Relaxed crystal structures

Nb3N3Br2F (Pmmn), relaxed in r2SCAN+rVV10:
{"group": "Pmmn", "origin": 2, "cell": {"a": 9.94, "b": 4.252, "c": 8.127}, "sites": [["Nb", "2a", 0.25, 0.25, 0.0861], ["Nb", "4f", 0.588, 0.25, 0.0657], ["N", "2b", 0.25, 0.75, 0.091], ["N", "4f", 0.4132, 0.25, 0.9326], ["F", "2b", 0.25, 0.75, 0.7618], ["Br", "4f", 0.4316, 0.25, 0.335]]}

BaOsNbO6 (P312), relaxed in r2SCAN+rVV10:
{"group": "P312", "cell": {"a": 5.297, "c": 5.665}, "sites": [["Ba", "1a", 0, 0, 0], ["Nb", "1d", "1/3", "2/3", 0.5], ["Os", "1f", "2/3", "1/3", 0.5], ["O", "6l", 0.3879, 0.0042, 0.3062]]}

NbNBr (Pmmn), relaxed in r2SCAN:
{"group": "Pmmn", "origin": 2, "cell": {"a": 3.444, "b": 4.264, "c": 8.311}, "sites": [["Nb", "2a", 0.25, 0.25, 0.0674], ["N", "2b", 0.25, 0.75, 0.0677], ["Br", "2b", 0.25, 0.75, 0.6814]]}
